Relaxed crystal structures

CuMg4O5 (C2/m), relaxed in r2SCAN+U:
{"group": "C2/m", "cell": {"a": 5.262, "b": 14.639, "c": 5.264, "beta": 112.49}, "sites": [["Cu", "4g", 0, 0.1006, 0], ["Mg", "4g", 0, 0.3017, 0], ["Mg", "2b", 0, 0.5, 0], ["Mg", "2c", 0, 0, 0.5], ["Mg", "4h", 0, 0.1975, 0.5], ["Mg", "4h", 0, 0.3992, 0.5], ["O", "4i", 0.2391, 0, 0.2394], ["O", "8j", 0.2437, 0.2001, 0.2466], ["O", "8j", 0.2331, 0.4003, 0.2665]]}

CuMg4O5 (I4/m), relaxed in r2SCAN+U:
{"group": "I4/m", "cell": {"a": 9.263, "c": 8.736}, "sites": [["Cu", "8h", 0.1999, 0.9004, 0], ["Mg", "4c", 0, 0.5, 0], ["Mg", "8h", 0.398, 0.3016, 0], ["Mg", "4e", 0, 0, 0.2551], ["Mg", "16i", 0.2985, 0.1004, 0.2519], ["O", "2a", 0, 0, 0], ["O", "2b", 0, 0, 0.5], ["O", "8h", 0.2923, 0.0966, 0], ["O", "8h", 0.3983, 0.8051, 0], ["O", "16i", 0.2008, 0.8999, 0.2655], ["O", "4d", 0, 0.5, 0.25]]}

CuNi4O5 (I4/m), relaxed in r2SCAN+U:
{"group": "I4/m", "cell": {"a": 9.245, "c": 8.647}, "sites": [["Cu", "8h", 0.1983, 0.9003, 0], ["Ni", "4c", 0, 0.5, 0], ["Ni", "8h", 0.4, 0.2991, 0], ["Ni", "4e", 0, 0, 0.2562], ["Ni", "16i", 0.2991, 0.1005, 0.2518], ["O", "2a", 0, 0, 0], ["O", "2b", 0, 0, 0.5], ["O", "8h", 0.292, 0.0952, 0], ["O", "8h", 0.3955, 0.806, 0], ["O", "16i", 0.2008, 0.9002, 0.2667], ["O", "4d", 0, 0.5, 0.25]]}

Cu2Mg7O9 (I4/mmm), relaxed in r2SCAN+U:
{"group": "I4/mmm", "cell": {"a": 8.769, "c": 13.169}, "sites": [["Cu", "8h", 0.1641, 0.1641, 0], ["Cu", "4e", 0, 0, 0.1729], ["Mg", "2b", 0, 0, 0.5], ["Mg", "8j", 0.166, 0.5, 0], ["Mg", "16n", 0, 0.3294, 0.1684], ["Mg", "16m", 0.3332, 0.3332, 0.1643], ["O", "2a", 0, 0, 0], ["O", "8i", 0.3263, 0, 0], ["O", "8h", 0.328, 0.328, 0], ["O", "4e", 0, 0, 0.3496], ["O", "16n", 0, 0.336, 0.3375], ["O", "16m", 0.164, 0.164, 0.1781]]}

CuMg4O5 (P1), relaxed in r2SCAN+U:
{"group": "P1", "cell": {"a": 8.922, "b": 8.937, "c": 8.947, "alpha": 60.07, "beta": 87, "gamma": 67.1}, "sites": [["Cu", "1a", 0, 0, 0], ["Cu", "1a", 0.0023, 0.3355, 0.6626], ["Cu", "1a", 0.2025, 0.2021, 0.9952], ["Cu", "1a", 0.6993, 0.3673, 0.833], ["Cu", "1a", 0.8984, 0.2322, 0.1654], ["Cu", "1a", 0.9017, 0.5691, 0.8297], ["Mg", "1a", 0.0052, 0.666, 0.3264], ["Mg", "1a", 0.1015, 0.7785, 0.8231], ["Mg", "1a", 0.1039, 0.4367, 0.1533], ["Mg", "1a", 0.1047, 0.1101, 0.4872], ["Mg", "1a", 0.2004, 0.8715, 0.3261], ["Mg", "1a", 0.2017, 0.5368, 0.6624], ["Mg", "1a", 0.3022, 0.3062, 0.4891], ["Mg", "1a", 0.3015, 0.9739, 0.8268], ["Mg", "1a", 0.305, 0.6384, 0.159], ["Mg", "1a", 0.4036, 0.7398, 0.6603], ["Mg", "1a", 0.4068, 0.4006, 0.9973], ["Mg", "1a", 0.4089, 0.0695, 0.3258], ["Mg", "1a", 0.5042, 0.5058, 0.4932], ["Mg", "1a", 0.5048, 0.1696, 0.8316], ["Mg", "1a", 0.5069, 0.8396, 0.1609], ["Mg", "1a", 0.6033, 0.2724, 0.3292], ["Mg", "1a", 0.6055, 0.6038, 0.9931], ["Mg", "1a", 0.6056, 0.9408, 0.6611], ["Mg", "1a", 0.7054, 0.7001, 0.4982], ["Mg", "1a", 0.7106, 0.0352, 0.1649], ["Mg", "1a", 0.8036, 0.8095, 0.9889], ["Mg", "1a", 0.8047, 0.1448, 0.6623], ["Mg", "1a", 0.8069, 0.4735, 0.3221], ["Mg", "1a", 0.9028, 0.9058, 0.4985], ["O", "1a", 0.0555, 0.7286, 0.0711], ["O", "1a", 0.0555, 0.0671, 0.729], ["O", "1a", 0.0576, 0.3926, 0.3923], ["O", "1a", 0.1532, 0.4847, 0.91], ["O", "1a", 0.1545, 0.82, 0.5789], ["O", "1a", 0.159, 0.1525, 0.238], ["O", "1a", 0.2496, 0.2549, 0.7497], ["O", "1a", 0.254, 0.585, 0.4132], ["O", "1a", 0.2558, 0.9229, 0.0777], ["O", "1a", 0.3518, 0.6901, 0.9087], ["O", "1a", 0.3531, 0.3562, 0.2415], ["O", "1a", 0.354, 0.0239, 0.575], ["O", "1a", 0.4547, 0.7862, 0.4125], ["O", "1a", 0.4567, 0.4536, 0.7461], ["O", "1a", 0.4673, 0.1168, 0.082], ["O", "1a", 0.5517, 0.2256, 0.5768], ["O", "1a", 0.5515, 0.8908, 0.9089], ["O", "1a", 0.5539, 0.5573, 0.2427], ["O", "1a", 0.6468, 0.3222, 0.0879], ["O", "1a", 0.6538, 0.6588, 0.7439], ["O", "1a", 0.656, 0.985, 0.416], ["O", "1a", 0.7508, 0.0835, 0.9117], ["O", "1a", 0.757, 0.7515, 0.2452], ["O", "1a", 0.758, 0.4226, 0.5686], ["O", "1a", 0.8535, 0.5363, 0.0638], ["O", "1a", 0.8536, 0.8726, 0.7374], ["O", "1a", 0.8559, 0.1928, 0.403], ["O", "1a", 0.9303, 0.2634, 0.9361], ["O", "1a", 0.954, 0.6058, 0.5931], ["O", "1a", 0.9556, 0.9317, 0.2669]]}

Cu2Mg7O9 (I4/mmm), relaxed in HSE06:
{"group": "I4/mmm", "cell": {"a": 8.756, "c": 13.198}, "sites": [["Cu", "8h", 0.164, 0.164, 0], ["Cu", "4e", 0, 0, 0.1735], ["Mg", "2b", 0, 0, 0.5], ["Mg", "8j", 0.1658, 0.5, 0], ["Mg", "16n", 0, 0.3296, 0.1686], ["Mg", "16m", 0.3331, 0.3331, 0.1644], ["O", "2a", 0, 0, 0], ["O", "8i", 0.3256, 0, 0], ["O", "8h", 0.3273, 0.3273, 0], ["O", "4e", 0, 0, 0.3498], ["O", "16n", 0, 0.3361, 0.3376], ["O", "16m", 0.1636, 0.1636, 0.1783]]}

CuMg4O5 (C2/m), relaxed in r2SCAN+U:
{"group": "C2/m", "cell": {"a": 15.122, "b": 4.162, "c": 3.007, "beta": 98.05}, "sites": [["Cu", "2a", 0, 0, 0], ["Mg", "4i", 0.2006, 0, 0.2161], ["Mg", "4i", 0.3997, 0, 0.3832], ["O", "2b", 0, 0.5, 0], ["O", "4i", 0.1034, 0, 0.6617], ["O", "4i", 0.3, 0, 0.7865]]}
